Relaxed crystal structures

HfMoS2 (R3m), relaxed in rev-vdW-DF2:
{"group": "R3m", "cell": {"a": 3.314, "c": 24.148}, "sites": [["S", "3a", 0, 0, 0], ["Hf", "3a", 0, 0, 0.7323], ["Mo", "3a", 0, 0, 0.4935], ["S", "3a", 0, 0, 0.2194]]}

PtHf11S24 (P-31m), relaxed in HSE06+D3:
{"group": "P-31m", "cell": {"a": 12.391, "c": 5.681}, "sites": [["Pt", "1a", 0, 0, 0], ["Hf", "2c", "1/3", "2/3", 0], ["Hf", "3f", 0.5, 0, 0], ["Hf", "6i", 0.1651, 0.8349, 0], ["S", "6k", 0.1577, 0, 0.2493], ["S", "6k", 0.6674, 0, 0.2561], ["S", "12l", 0.1663, 0.4989, 0.2544]]}

PtHf5Sn6S24 (P-31m), relaxed in rev-vdW-DF2:
{"group": "P-31m", "cell": {"a": 12.657, "c": 5.855}, "sites": [["Pt", "1a", 0, 0, 0], ["Hf", "2c", "1/3", "2/3", 0], ["Hf", "3f", 0.5, 0, 0], ["Sn", "6i", 0.1671, 0.8329, 0], ["S", "6k", 0.1552, 0, 0.2367], ["S", "6k", 0.6645, 0, 0.2546], ["S", "12l", 0.1666, 0.5019, 0.2509]]}

PtHf5Zr6S24 (P-31m), relaxed in HSE06+D3:
{"group": "P-31m", "cell": {"a": 12.431, "c": 5.663}, "sites": [["Pt", "1a", 0, 0, 0], ["Hf", "2c", "1/3", "2/3", 0], ["Hf", "3f", 0.5, 0, 0], ["Zr", "6i", 0.1651, 0.8349, 0], ["S", "6k", 0.157, 0, 0.2512], ["S", "6k", 0.6665, 0, 0.2575], ["S", "12l", 0.1663, 0.4998, 0.2552]]}
